Relaxed point defects in BaSr4O5 (I4/m)

Each is one defect in a periodic cell, named by the atoms that it adds and removes. Nearby atoms may have rearranged, and its site needn't be the most stable one. Unless it was free, the lattice is the bulk crystal's, which may come from another functional.

One O vacancy (Ba5O24Sr20, charge +2), relaxed in r2SCAN:
49
Lattice="0 8.285 -5.2461 8.285 0 -5.2461 -4.1425 -4.1425 -7.8692" pbc="T T T"
Sr 1.405 3.234 -15.746
Sr 2.501 0.854 -13.163
O 5.013 1.576 -13.162
O 1.579 3.273 -13.157
O 3.274 -1.583 -13.077
Sr -0.857 2.499 -13.093
Ba 4.152 4.139 -13.124
O 4.138 4.13 -10.634
O 0.961 -2.604 -10.493
Sr 3.243 -1.406 -10.501
O 5.683 -0.966 -10.49
O -2.572 -0.913 -10.499
Ba 0.003 -0.003 -10.496
O 2.576 0.908 -10.495
Sr -3.239 1.401 -10.49
Sr 5.002 1.652 -10.513
O -0.957 2.598 -10.501
Sr 1.658 3.297 -10.512
Sr -1.402 5.045 -10.492
Sr 6.674 4.983 -10.503
O 0.905 5.712 -10.484
Sr 3.291 6.66 -10.532
O 5.718 7.404 -10.456
Sr 0.86 -2.504 -7.901
O 3.28 -1.582 -7.918
Sr 5.757 -0.848 -7.866
O 5.03 1.564 -7.898
Sr -0.834 2.506 -7.878
Sr 7.43 2.486 -7.855
O 1.576 3.272 -7.891
Ba 4.138 4.1 -7.906
O -1.572 5.016 -7.914
O 6.748 5.103 -7.88
O 3.242 6.709 -7.886
O -1.576 -3.28 -7.836
Sr -2.497 -0.86 -7.829
O 0.008 -0.008 -7.846
Sr 2.501 0.845 -7.84
Sr 0.855 5.763 -7.837
Sr 1.646 3.293 -5.282
O 4.138 4.143 -5.276
Ba 0.009 0.035 -5.216
Ba 8.279 -0.002 -5.245
O 2.569 0.864 -5.233
Sr 4.978 1.63 -5.245
O -0.883 2.572 -5.227
O 0.865 5.718 -5.207
Sr 2.488 0.84 -2.611
O 0.008 0.007 -2.488

One O vacancy (Ba5O24Sr20, charge +1, atomic moments summing to 0.3 μB), relaxed in r2SCAN:
49
Lattice="0 8.285 -5.2461 8.285 0 -5.2461 -4.1425 -4.1425 -7.8692" pbc="T T T"
Sr 1.487 3.261 -15.745
Sr 2.505 0.841 -13.15
O 3.272 -1.574 -13.099
O 5.016 1.568 -13.139
Sr -0.847 2.506 -13.098
O 1.572 3.264 -13.139
Ba 4.151 4.142 -13.125
O 4.138 4.13 -10.566
O 0.909 -2.59 -10.496
Sr 3.271 -1.49 -10.502
O -2.58 -0.894 -10.498
O 5.699 -0.91 -10.494
Ba 0.002 -0.003 -10.497
O 2.584 0.887 -10.494
Sr -3.268 1.483 -10.49
Sr 4.999 1.644 -10.504
O -0.906 2.583 -10.496
Sr 1.652 3.297 -10.507
Sr -1.483 5.018 -10.493
Sr 6.662 4.983 -10.499
O 0.89 5.704 -10.491
Sr 3.298 6.649 -10.519
O 5.708 7.408 -10.48
Ba 8.279 8.278 -10.491
O -1.569 -3.27 -7.853
Sr 0.85 -2.512 -7.895
O 3.272 -1.569 -7.895
Sr 5.769 -0.847 -7.87
O 0.007 -0.01 -7.862
Sr 2.502 0.842 -7.854
O 5.025 1.555 -7.885
Sr -0.833 2.501 -7.878
Sr 7.433 2.493 -7.864
O 1.566 3.269 -7.881
Ba 4.142 4.11 -7.89
O -1.563 5.014 -7.89
O 6.732 5.047 -7.876
Sr 0.847 5.772 -7.851
O 3.256 6.717 -7.879
Sr -2.502 -0.848 -7.842
Sr 1.645 3.295 -5.269
O 4.139 4.146 -5.262
Ba 0.005 0.027 -5.234
O 2.58 0.868 -5.242
Sr 4.978 1.636 -5.245
O -0.879 2.582 -5.238
O 0.874 5.705 -5.229
O 0.008 0.006 -2.558
Sr 2.494 0.839 -2.617

One Ba vacancy (Ba4O25Sr20, charge -2), relaxed in r2SCAN:
49
Lattice="0 8.285 -5.2461 8.285 0 -5.2461 -4.1425 -4.1425 -7.8692" pbc="T T T"
Sr 1.719 3.338 -15.827
O 4.139 4.135 -15.649
O 3.208 -1.418 -13.128
Sr 2.488 0.891 -13.126
O 5.039 1.563 -13.112
Sr -0.929 2.579 -13.135
O 1.549 3.29 -13.124
Ba 4.167 4.165 -13.078
Sr 3.348 -1.71 -10.59
Sr -3.332 1.715 -10.582
Sr -1.716 4.96 -10.602
O 0.907 -2.578 -10.52
O -2.579 -0.909 -10.486
O 5.703 -0.888 -10.519
Ba -0.014 -0.025 -10.517
O 2.572 0.888 -10.492
Sr 4.983 1.633 -10.493
O -0.894 2.578 -10.507
Sr 1.609 3.324 -10.48
O 4.089 4.089 -10.459
Sr 6.737 5.054 -10.47
O 0.852 5.699 -10.497
Sr 3.265 6.649 -10.47
O 5.573 7.33 -10.489
O -1.427 -3.192 -7.882
Sr 0.88 -2.509 -7.903
O 3.293 -1.559 -7.875
Sr -2.592 -0.917 -7.903
O 0.054 0.049 -7.912
Sr 2.536 0.815 -7.892
O 5.038 1.561 -7.866
Sr -0.838 2.508 -7.879
O 1.573 3.251 -7.88
Ba 4.159 4.164 -7.852
O -1.559 5.027 -7.853
O 6.725 5.047 -7.887
O 3.238 6.716 -7.853
Sr 5.86 -0.821 -7.77
Sr 7.477 2.424 -7.788
Sr 0.796 5.849 -7.781
Ba -0.021 -0.027 -5.293
O -0.893 2.573 -5.259
O 2.595 0.849 -5.247
Sr 5.073 1.56 -5.239
Sr 1.655 3.249 -5.247
O 4.143 4.14 -5.25
O 0.936 5.557 -5.243
O 0.006 0.003 -2.724
Sr 2.424 0.799 -2.542

One Sr vacancy (Ba5O25Sr19, charge -2), relaxed in r2SCAN:
49
Lattice="0 8.285 -5.2461 8.285 0 -5.2461 -4.1425 -4.1425 -7.8692" pbc="T T T"
O 4.135 4.14 -15.763
Sr 1.651 3.312 -15.735
O 3.029 -1.626 -13.112
Sr 2.601 0.794 -13.107
O 4.968 1.769 -13.128
Sr -0.809 2.452 -13.114
O 1.586 3.249 -13.125
Ba 4.139 4.214 -13.129
O -1.459 4.799 -13.101
O -2.6 -0.889 -10.763
Sr 5.004 1.586 -10.57
O 0.861 -2.591 -10.459
Sr 3.34 -1.595 -10.538
O 2.59 0.873 -10.531
O -0.879 2.562 -10.478
Sr 1.632 3.294 -10.51
O 4.122 4.135 -10.491
Sr -1.65 5.001 -10.536
Sr 6.677 4.99 -10.496
O 0.856 5.705 -10.514
Sr 3.282 6.666 -10.482
Ba -0.112 -0.054 -10.417
Sr -3.294 1.586 -10.442
O 5.706 7.388 -10.447
O 5.675 -0.918 -10.225
Ba -4.046 -3.986 -7.867
Sr 0.784 -2.474 -7.879
O 0.28 0.11 -7.877
Sr 2.559 0.848 -7.896
O 5.057 1.588 -7.871
Sr -0.858 2.46 -7.897
O 1.58 3.314 -7.93
Ba 4.18 4.134 -7.879
O 6.744 5.011 -7.867
Sr 0.829 5.791 -7.881
O 3.274 6.715 -7.893
O 3.262 -1.531 -7.837
Sr 5.798 -0.812 -7.811
Sr 7.499 2.513 -7.826
O -1.533 5.009 -7.847
Ba -0.121 -0.029 -5.34
O -0.907 2.568 -5.283
Sr 1.609 3.287 -5.308
O 0.847 5.723 -5.284
O 2.536 0.836 -5.24
Sr 4.928 1.638 -5.217
O 4.113 4.114 -5.236
O 0.031 0.009 -2.641
Sr 2.467 0.854 -2.598

One interstitial O atom (Ba5O26Sr20, charge -2), relaxed in r2SCAN:
51
Lattice="0 8.285 -5.2461 8.285 0 -5.2461 -4.1425 -4.1425 -7.8692" pbc="T T T"
Sr 1.641 3.321 -15.737
O 4.133 4.191 -15.719
O 4.98 1.557 -13.193
O 1.53 3.191 -13.158
O 3.208 -1.562 -13.135
Sr 2.514 0.839 -13.118
Sr -0.846 2.511 -13.128
Ba 4.119 4.157 -13.078
O 5.493 -0.694 -10.792
O 1.164 5.615 -10.744
O -2.551 -0.754 -10.556
O 0.9 -2.565 -10.543
Sr 3.305 -1.607 -10.529
Ba 0.009 0.017 -10.504
O 2.558 0.904 -10.491
Sr -3.308 1.677 -10.489
Sr 4.976 1.654 -10.521
O -0.868 2.574 -10.502
Sr 1.637 3.295 -10.509
Sr -1.647 4.995 -10.528
Sr 3.324 6.65 -10.497
O 5.74 7.414 -10.479
O 4.141 4.137 -10.436
Sr 6.632 4.926 -10.426
O -0.91 6.526 -9.062
O -1.523 -3.277 -7.891
Sr 0.866 -2.505 -7.89
O 3.305 -1.533 -7.931
Sr -2.525 -0.845 -7.918
O 0.015 -0.086 -7.898
Sr 2.5 0.822 -7.867
O 4.997 1.6 -7.885
Sr 7.459 2.552 -7.858
O 1.557 3.215 -7.879
Ba 4.112 4.154 -7.856
Sr 0.774 5.699 -7.856
O 3.271 6.738 -7.879
Sr 5.752 -0.809 -7.847
Sr -0.852 2.413 -7.818
O 6.706 5.076 -7.81
O -1.704 4.568 -7.495
O 2.628 0.886 -5.264
Sr 4.989 1.641 -5.262
Ba 0.006 8.281 -5.256
Ba -0.009 -0.044 -5.191
O -0.858 2.544 -5.15
Sr 1.606 3.289 -5.233
O 4.122 4.123 -5.247
O 0.879 5.708 -5.236
Sr 2.537 0.869 -2.633
O 0.207 0.412 -2.473

One interstitial O atom (Ba5O26Sr20, charge -1, atomic moments summing to 0.9 μB), loosely relaxed in r2SCAN:
51
Lattice="0 8.285 -5.2461 8.285 0 -5.2461 -4.1425 -4.1425 -7.8692" pbc="T T T"
Sr 1.648 3.329 -15.751
O 4.162 4.184 -15.757
O 5.005 1.59 -13.187
O 1.56 3.241 -13.158
O 3.231 -1.552 -13.137
Sr 2.523 0.857 -13.119
Sr -0.822 2.495 -13.131
Ba 4.129 4.169 -13.127
O 5.563 -0.699 -10.75
O 1.081 5.658 -10.684
Sr -1.663 4.914 -10.62
O 0.911 -2.56 -10.534
Sr 3.322 -1.602 -10.53
O -2.555 -0.773 -10.541
Ba 0.013 0.006 -10.494
O 2.565 0.903 -10.498
Sr -3.3 1.66 -10.506
Sr 4.964 1.662 -10.528
O -0.857 2.566 -10.511
Sr 1.644 3.303 -10.514
O 4.169 4.169 -10.488
Sr 3.303 6.66 -10.475
O 5.718 7.418 -10.49
Sr 6.652 4.95 -10.407
O -1.091 6.285 -8.868
O -1.535 -3.266 -7.915
Sr 0.86 -2.487 -7.89
O 3.289 -1.531 -7.91
Sr -2.522 -0.828 -7.918
O 4.998 1.633 -7.881
Sr 7.472 2.541 -7.87
O 1.571 3.235 -7.882
Ba 4.131 4.157 -7.876
O 3.277 6.748 -7.871
Sr 5.645 -0.727 -7.782
O 0.024 -0.035 -7.845
Sr 2.464 0.833 -7.848
Sr -0.816 2.39 -7.816
O 6.718 5.072 -7.835
Sr 0.87 5.685 -7.825
O -1.581 4.662 -7.562
O 2.59 0.888 -5.272
O 4.145 4.14 -5.252
O 0.892 5.708 -5.254
Sr 4.976 1.663 -5.238
O -0.862 2.542 -5.207
Sr 1.603 3.269 -5.222
Ba -0.084 -0.15 -5.129
O 0.177 0.343 -2.555
Sr 2.529 0.876 -2.647
Ba -0.015 -0.013 -0.048

One interstitial Ba atom (Ba6O25Sr20, charge +2), loosely relaxed in r2SCAN:
51
Lattice="0 8.285 -5.2461 8.285 0 -5.2461 -4.1425 -4.1425 -7.8692" pbc="T T T"
O 4.127 4.125 -15.743
Sr 1.629 3.36 -15.643
O 3.279 -1.619 -13.067
O 0.074 -0.064 -13.068
Sr 2.533 0.819 -13.094
O 5.018 1.524 -13.127
Sr -0.785 2.5 -13.1
O 1.608 3.269 -13.133
Ba 4.193 4.128 -13.11
O -0.909 2.543 -10.622
Sr 1.646 3.33 -10.579
Sr -1.641 4.99 -10.58
O 0.879 5.798 -10.613
Sr 3.288 6.742 -10.602
O 0.878 -2.584 -10.513
Sr 3.38 -1.682 -10.486
O 5.727 -0.848 -10.506
Ba 0.257 -0.062 -10.496
O 2.617 0.88 -10.475
Sr -3.392 1.622 -10.52
Sr 4.93 1.632 -10.475
O 5.701 7.391 -10.501
O 4.013 4.179 -10.444
O -2.534 -0.852 -10.349
Sr 6.143 5.075 -10.03
Sr -0.979 2.023 -8.364
Sr 0.944 6.274 -8.327
O 1.512 3.046 -8.075
O -1.594 5.189 -8.103
O -1.557 -3.322 -7.896
Sr 0.857 -2.512 -7.86
O 3.3 -1.58 -7.895
Sr 5.781 -0.793 -7.93
O -0.021 -0.115 -7.91
Sr 2.573 0.801 -7.873
O 3.282 6.737 -7.927
Sr -2.553 -0.943 -7.841
O 4.993 1.592 -7.832
Sr 7.414 2.506 -7.777
Ba 3.953 4.089 -7.758
O 6.63 5.034 -7.74
Ba -0.047 4.147 -6.594
Ba -0.079 0.195 -5.359
O 2.586 0.883 -5.204
Sr 5.077 1.559 -5.244
Ba 0 8.207 -5.249
O 1.036 5.704 -5.112
O -1.06 2.631 -5.017
Sr 2.048 3.196 -4.769
O 0.031 0.121 -2.674
Sr 2.593 0.856 -2.516

One interstitial Ba atom (Ba6O25Sr20, charge +1, atomic moments summing to 0.4 μB), loosely relaxed in r2SCAN:
51
Lattice="0 8.285 -5.2461 8.285 0 -5.2461 -4.1425 -4.1425 -7.8692" pbc="T T T"
O 4.136 4.135 -15.745
Sr 1.628 3.35 -15.642
O 3.273 -1.619 -13.06
O 0.089 -0.062 -13.064
Sr 2.532 0.82 -13.098
O 5.023 1.517 -13.109
Sr -0.821 2.483 -13.129
O 1.592 3.254 -13.132
Ba 4.212 4.14 -13.115
O -0.903 2.549 -10.635
Sr 1.638 3.323 -10.581
Sr -1.637 4.982 -10.584
O 0.891 5.789 -10.632
Sr 3.302 6.728 -10.599
O 0.894 -2.584 -10.502
Sr 3.369 -1.677 -10.482
O 5.723 -0.841 -10.507
Ba 0.236 -0.064 -10.488
O 2.628 0.867 -10.491
Sr -3.396 1.64 -10.489
Sr 4.947 1.638 -10.466
O 4.013 4.188 -10.455
O 5.701 7.396 -10.491
O -2.539 -0.842 -10.34
Sr 6.181 5.059 -10.038
Sr -0.958 2.039 -8.362
Sr 0.931 6.259 -8.338
O 1.506 3 -8.129
O -1.586 5.203 -8.122
O -1.552 -3.321 -7.895
Sr 0.858 -2.517 -7.874
O 3.305 -1.582 -7.894
Sr 5.783 -0.795 -7.93
O -0.033 -0.13 -7.902
Sr 2.56 0.795 -7.886
O 3.279 6.766 -7.941
Sr -2.552 -0.935 -7.838
O 4.979 1.576 -7.82
Sr 7.412 2.507 -7.765
Ba 3.93 4.097 -7.767
O 6.636 5.037 -7.734
Ba -0.013 4.145 -6.616
Ba -0.065 0.2 -5.348
Ba 0.003 8.202 -5.256
O 2.593 0.887 -5.2
Sr 5.065 1.567 -5.236
O -1.038 2.635 -4.993
O 0.98 5.712 -5.047
Sr 2.03 3.215 -4.769
O 0.035 0.126 -2.668
Sr 2.579 0.864 -2.524

One interstitial Sr atom (Ba5O25Sr21, charge +2), relaxed in r2SCAN:
51
Lattice="0 8.285 -5.2461 8.285 0 -5.2461 -4.1425 -4.1425 -7.8692" pbc="T T T"
Sr 1.63 3.354 -15.65
O 4.142 4.128 -15.741
O 3.279 -1.606 -13.098
O 0.057 -0.057 -13.075
Sr 2.528 0.822 -13.109
O 5.003 1.521 -13.148
Sr -0.804 2.501 -13.1
O 1.592 3.268 -13.111
Ba 4.177 4.134 -13.113
O -0.92 2.533 -10.589
O 0.875 5.785 -10.569
Sr 3.285 6.733 -10.583
O 0.885 -2.582 -10.499
Sr 3.364 -1.675 -10.493
O 5.731 -0.868 -10.487
Ba 0.213 -0.055 -10.49
O 2.612 0.898 -10.472
Sr -3.381 1.61 -10.541
Sr 4.946 1.628 -10.487
Sr 1.64 3.326 -10.543
Sr -1.64 4.983 -10.543
O 5.696 7.4 -10.49
O -2.542 -0.866 -10.398
O 4.034 4.172 -10.446
Sr 6.205 5.076 -10.124
Sr -0.985 2.103 -8.278
Sr 0.94 6.212 -8.242
O 1.482 3.13 -7.969
O -1.544 5.11 -7.983
O -1.556 -3.316 -7.873
Sr 0.85 -2.505 -7.851
O 3.291 -1.565 -7.893
Sr -2.55 -0.932 -7.853
Sr 5.782 -0.821 -7.907
O -0.033 -0.08 -7.907
Sr 2.556 0.823 -7.875
O 5.012 1.577 -7.861
O 3.282 6.74 -7.912
Sr 7.425 2.507 -7.819
Ba 3.986 4.101 -7.778
O 6.635 5.029 -7.789
Sr -0.024 4.147 -6.58
Ba -0.06 0.165 -5.346
Ba 0.002 8.222 -5.252
O 2.602 0.879 -5.218
Sr 5.077 1.57 -5.243
O 0.976 5.665 -5.2
O -0.993 2.659 -5.141
Sr 2.005 3.186 -4.851
O 0.027 0.095 -2.677
Sr 2.586 0.858 -2.529

O in place of one Ba atom (Ba4O26Sr20, charge -2), loosely relaxed in r2SCAN:
50
Lattice="0 8.285 -5.2461 8.285 0 -5.2461 -4.1425 -4.1425 -7.8692" pbc="T T T"
O 4.128 4.123 -16.826
Sr 1.72 3.342 -15.891
O 4.148 4.14 -15.336
O 3.193 -1.381 -13.21
Sr 2.493 0.916 -13.166
Sr -0.938 2.588 -13.177
O 5.041 1.57 -13.12
O 1.553 3.301 -13.135
Ba 4.188 4.176 -12.915
Sr 3.345 -1.715 -10.657
Sr -1.727 4.963 -10.68
O 0.929 -2.579 -10.576
O 5.694 -0.902 -10.562
Sr -3.319 1.71 -10.625
O 5.528 7.291 -10.564
O -2.586 -0.885 -10.529
Ba -0.018 -0.034 -10.548
O 2.572 0.85 -10.533
Sr 4.974 1.612 -10.497
O -0.918 2.585 -10.547
Sr 1.577 3.304 -10.485
Sr 6.798 5.092 -10.49
O 0.82 5.684 -10.538
Sr 3.234 6.669 -10.481
O 4.02 4.052 -10.419
O -1.393 -3.166 -7.96
Sr 0.902 -2.513 -7.955
Sr -2.612 -0.926 -7.951
O 3.296 -1.567 -7.905
O 0.072 0.072 -7.944
Sr 2.538 0.807 -7.93
O 5.043 1.552 -7.901
Sr -0.848 2.513 -7.911
O 1.575 3.249 -7.911
Ba 4.18 4.164 -7.861
O -1.553 5.027 -7.859
O 6.736 5.085 -7.928
O 3.259 6.725 -7.892
Sr 5.852 -0.838 -7.818
Sr 7.474 2.427 -7.841
Sr 0.799 5.839 -7.829
Ba -0.038 -0.033 -5.335
O 2.592 0.846 -5.283
Sr 5.104 1.54 -5.287
O -0.914 2.576 -5.292
Sr 1.666 3.243 -5.29
O 4.138 4.136 -5.27
O 0.963 5.533 -5.309
O 0.013 0.007 -2.763
Sr 2.421 0.801 -2.584

O in place of one Ba atom (Ba4O26Sr20, charge -4), relaxed in r2SCAN:
50
Lattice="0 8.285 -5.2461 8.285 0 -5.2461 -4.1425 -4.1425 -7.8692" pbc="T T T"
Sr 1.929 3.472 -16.402
O 4.234 4.116 -15.54
O 0.003 0.196 -13.196
Sr 2.561 1.155 -13.213
Sr -0.903 2.608 -13.153
O 3.423 -0.979 -13.133
O 5.128 1.692 -13.133
O 1.521 3.404 -12.958
Ba 4.241 4.374 -12.941
Sr 3.364 -1.817 -10.91
O 5.708 -0.955 -10.681
O 0.841 -2.53 -10.565
Sr -1.699 4.98 -10.566
O -2.552 -0.937 -10.505
Ba 0.028 0.029 -10.546
O 2.527 0.781 -10.473
Sr 4.953 1.484 -10.459
Sr -3.294 1.731 -10.515
O -0.892 2.565 -10.506
Sr 1.592 3.293 -10.462
O 3.958 3.652 -10.47
Sr 3.026 6.74 -10.453
Sr 6.873 4.743 -10.382
O 0.803 5.643 -10.42
O 5.25 6.364 -10.444
Sr 0.904 -2.53 -8.003
Ba 4.255 4.344 -8.037
O -1.424 -3.153 -7.888
Sr -2.46 -0.788 -7.94
O 0.058 0.091 -7.931
Sr 2.568 0.835 -7.937
Sr -0.812 2.516 -7.887
O 6.796 5.088 -7.882
O 5.022 1.602 -7.844
O 1.609 3.277 -7.823
O -1.473 4.985 -7.785
O 3.151 6.739 -7.847
O 3.161 -1.502 -7.71
Sr 0.812 5.825 -7.744
Sr 7.506 2.215 -7.44
Sr 6.019 -0.758 -7.173
Ba -0.094 -0.078 -5.261
O 6.645 0.532 -5.278
Sr 4.884 1.946 -5.299
O -0.826 2.411 -5.324
O 2.609 0.904 -5.243
Sr 1.652 3.246 -5.246
O 0.949 5.546 -5.199
O 0.107 -0.058 -2.737
Sr 2.475 0.809 -2.54

O in place of one Ba atom (Ba4O26Sr20, charge -3, atomic moments summing to 0.9 μB), loosely relaxed in r2SCAN:
50
Lattice="0 8.285 -5.2461 8.285 0 -5.2461 -4.1425 -4.1425 -7.8692" pbc="T T T"
Sr 1.888 3.428 -16.126
O 4.221 4.133 -15.541
O 0.005 0.098 -13.155
Sr 2.543 1.033 -13.166
O 3.272 -1.225 -13.125
O 5.077 1.623 -13.12
Sr -0.913 2.6 -13.146
O 1.551 3.347 -13.04
Ba 4.21 4.309 -12.988
Sr 3.364 -1.73 -10.694
O 5.705 -0.915 -10.601
Sr -1.702 4.972 -10.579
O 0.874 -2.554 -10.536
O -2.565 -0.906 -10.493
Ba 0.009 0.006 -10.527
O 2.558 0.827 -10.48
Sr 4.977 1.565 -10.468
Sr -3.294 1.74 -10.545
O -0.881 2.567 -10.498
Sr 1.607 3.309 -10.477
O 0.804 5.665 -10.461
Sr 3.089 6.692 -10.472
O 5.366 6.741 -10.467
O 4.014 3.84 -10.446
Sr 6.827 4.893 -10.434
Sr 0.894 -2.532 -7.957
O -1.429 -3.167 -7.88
Sr -2.545 -0.86 -7.908
O 0.045 0.083 -7.932
Sr 2.563 0.841 -7.91
O 5.038 1.593 -7.85
Sr -0.832 2.516 -7.879
Ba 4.215 4.293 -7.937
O 6.783 5.055 -7.881
O 3.185 6.737 -7.854
O 3.219 -1.516 -7.814
O 1.59 3.269 -7.85
O -1.506 5.018 -7.818
Sr 0.815 5.846 -7.755
Sr 7.507 2.353 -7.659
Sr 5.991 -0.76 -7.448
Ba -0.071 -0.041 -5.304
O 6.778 0.271 -5.251
Sr 4.965 1.814 -5.264
O -0.862 2.499 -5.261
Sr 1.662 3.246 -5.252
O 2.611 0.875 -5.246
O 0.959 5.547 -5.215
O 0.081 -0.005 -2.778
Sr 2.45 0.811 -2.535

O in place of one Sr atom (Ba5O26Sr19, charge -2), loosely relaxed in r2SCAN:
50
Lattice="0 8.285 -5.2461 8.285 0 -5.2461 -4.1425 -4.1425 -7.8692" pbc="T T T"
O 4.127 4.182 -15.768
Sr 1.615 3.332 -15.718
O 2.984 -1.615 -13.097
Sr 2.6 0.801 -13.098
O 4.948 1.794 -13.131
Sr -0.793 2.302 -13.099
O 1.576 3.231 -13.124
Ba 4.111 4.238 -13.129
O -1.387 4.537 -13.108
O -2.65 -0.83 -10.799
Sr 4.981 1.605 -10.573
Sr 3.313 -1.566 -10.544
O 2.563 0.894 -10.523
Sr -3.323 1.613 -10.453
O -0.906 2.568 -10.489
Sr 1.592 3.302 -10.517
O 4.105 4.164 -10.493
Sr 6.657 5.012 -10.494
Sr -1.688 5.052 -10.54
O 0.826 5.721 -10.527
Sr 3.257 6.685 -10.47
O 0.829 -2.577 -10.428
Ba -0.172 -0.075 -10.355
O 5.7 7.418 -10.434
O 5.621 -0.862 -10.173
Ba -4.093 -3.974 -7.862
Sr 0.786 -2.43 -7.865
O 0.287 0.228 -7.862
Sr 2.555 0.882 -7.899
O 5.039 1.614 -7.851
Sr -0.876 2.5 -7.906
O 1.569 3.359 -7.94
Ba 4.167 4.137 -7.888
O -1.564 5.049 -7.871
O 6.714 5.041 -7.868
Sr 0.808 5.816 -7.884
O 3.253 6.724 -7.889
O -1.775 -2.309 -7.85
O 3.213 -1.512 -7.815
Sr 5.777 -0.784 -7.79
Sr 7.478 2.54 -7.808
Ba -0.179 -0.025 -5.365
O -0.943 2.591 -5.284
Sr 1.564 3.272 -5.322
O 0.833 5.732 -5.298
O 2.506 0.845 -5.197
Sr 4.894 1.655 -5.2
O 4.092 4.092 -5.22
O 0.016 0.046 -2.637
Sr 2.428 0.893 -2.591

O in place of one Sr atom (Ba5O26Sr19, charge -4), relaxed in r2SCAN:
50
Lattice="0 8.285 -5.2461 8.285 0 -5.2461 -4.1425 -4.1425 -7.8692" pbc="T T T"
O 4.039 4.184 -15.79
Sr 1.601 3.271 -15.732
O -1.677 4.308 -13.305
O 4.938 1.819 -13.168
Ba 4.162 4.258 -13.174
O 3.036 -1.658 -13.095
Sr 2.575 0.766 -13.059
O 1.568 3.079 -13.095
Sr -0.85 2.196 -12.98
Sr -1.677 5.303 -11.039
O -2.668 -0.852 -10.791
Sr 5.013 1.589 -10.632
Sr 3.252 -1.594 -10.541
O 2.612 0.853 -10.496
Sr -3.311 1.616 -10.478
O -0.945 2.588 -10.489
O 4.09 4.091 -10.529
O 0.855 5.623 -10.502
Sr 3.219 6.631 -10.498
O 0.846 -2.631 -10.421
Sr 1.566 3.197 -10.399
Sr 6.633 5.004 -10.45
O 5.632 7.363 -10.436
O 5.545 -0.855 -10.193
Ba -0.311 -0.181 -9.851
Sr -0.942 2.827 -7.962
O 3.295 6.709 -7.991
Sr 0.852 -2.802 -7.865
O 3.119 -1.555 -7.861
Sr 2.717 0.863 -7.893
O 5.089 1.637 -7.851
O 1.665 3.651 -7.917
Ba 4.177 4.155 -7.878
Sr 0.82 5.909 -7.93
Sr 5.83 -0.765 -7.847
O 0.474 1.068 -7.842
Sr 7.483 2.511 -7.844
O 6.728 5.049 -7.83
O -1.592 5.207 -7.701
O -0.909 -1.4 -7.574
Ba -0.136 0.009 -5.643
Sr 1.557 3.208 -5.358
Ba 8.245 0.031 -5.279
O 2.567 0.783 -5.268
O -0.997 2.631 -5.261
O 4.087 3.98 -5.227
O 0.774 5.638 -5.235
Sr 4.894 1.667 -5.119
O -0.031 0.077 -2.701
Sr 2.434 0.829 -2.539

O in place of one Sr atom (Ba5O26Sr19, charge -3, atomic moments summing to 0.9 μB), loosely relaxed in r2SCAN:
50
Lattice="0 8.285 -5.2461 8.285 0 -5.2461 -4.1425 -4.1425 -7.8692" pbc="T T T"
O 4.105 4.18 -15.779
Sr 1.616 3.301 -15.74
Ba 4.163 4.253 -13.151
O -1.54 4.506 -13.18
Ba 4.154 -4.029 -13.138
O 3.01 -1.63 -13.107
Sr 2.577 0.797 -13.075
O 4.927 1.813 -13.14
O 1.575 3.173 -13.118
Sr -0.831 2.289 -13.047
O -2.67 -0.85 -10.803
Sr -1.671 5.146 -10.785
Sr 4.989 1.601 -10.59
Sr 3.286 -1.576 -10.549
O 2.585 0.867 -10.508
Sr -3.309 1.613 -10.453
O -0.921 2.59 -10.493
Sr 1.594 3.242 -10.468
O 4.098 4.125 -10.504
Sr 6.652 5.002 -10.479
O 0.86 5.671 -10.512
Sr 3.243 6.671 -10.478
O 0.856 -2.605 -10.44
O 5.674 7.38 -10.436
O 5.582 -0.868 -10.177
Ba -0.25 -0.136 -10.154
Sr 0.859 -2.683 -7.876
O 0.342 0.669 -7.86
Sr 2.629 0.902 -7.886
Sr 7.474 2.522 -7.855
Sr -0.888 2.666 -7.935
O 1.609 3.491 -7.937
Ba 4.166 4.148 -7.87
O 6.723 5.051 -7.855
Sr 0.81 5.864 -7.91
O 3.274 6.719 -7.925
O 3.177 -1.516 -7.834
Sr 5.806 -0.774 -7.819
O 5.063 1.632 -7.843
O -1.57 5.126 -7.792
O -1.168 -1.505 -7.712
Ba -0.183 -0.057 -5.523
O -0.965 2.594 -5.28
Sr 1.567 3.236 -5.331
O 0.802 5.698 -5.278
O 2.528 0.814 -5.23
Sr 4.892 1.669 -5.159
O 4.077 4.038 -5.193
O -0.008 0.061 -2.68
Sr 2.429 0.85 -2.54

Ba in place of one O atom (Ba6O24Sr20, charge +2), loosely relaxed in r2SCAN:
50
Lattice="0 8.285 -5.2461 8.285 0 -5.2461 -4.1425 -4.1425 -7.8692" pbc="T T T"
O 4.34 4.219 -15.826
Sr 1.532 3.298 -15.661
O 3.208 -1.551 -13.128
Sr 2.513 0.82 -13.132
O 5.023 1.664 -13.138
Sr -0.733 2.074 -13.083
O 1.584 3.229 -13.135
Ba 4.106 4.11 -13.121
O -0.909 2.694 -10.652
O 0.763 5.676 -10.681
Sr 3.373 -1.64 -10.6
O 5.735 -0.966 -10.59
Sr -3.296 1.709 -10.574
O 2.602 0.862 -10.536
Sr 4.965 1.672 -10.482
Sr 1.582 3.31 -10.538
O 4.097 4.134 -10.52
Sr 3.289 6.594 -10.532
O 5.551 7.384 -10.468
Ba 7.919 8.142 -10.49
O 0.788 -2.612 -10.37
O -2.514 -0.965 -10.407
Ba 0.017 -0.048 -10.434
Sr 6.62 4.919 -10.439
Sr -1.61 4.992 -10.005
Sr 1.186 -2.365 -7.894
O 3.377 -1.509 -7.892
Sr -2.611 -0.566 -7.906
O 0.099 0.184 -7.864
Sr 2.521 0.907 -7.929
O 5.065 1.58 -7.886
O 1.573 3.351 -7.891
Ba 4.171 4.115 -7.925
O 6.727 5.067 -7.851
Ba -1.594 -3.406 -7.815
Sr 5.724 -0.803 -7.842
Sr -0.788 2.513 -7.793
Sr 7.498 2.504 -7.842
O -1.534 5.09 -7.691
Sr 0.89 5.836 -7.714
O 3.245 6.809 -7.704
O 2.567 0.818 -5.396
Ba -0.082 -0.056 -5.286
Sr 4.972 1.661 -5.32
Sr 1.583 3.246 -5.311
O 4.117 3.978 -5.251
O -0.89 2.539 -5.25
O 0.841 5.568 -5.226
Sr 2.496 0.848 -3.065
O 0.163 0.045 -2.559
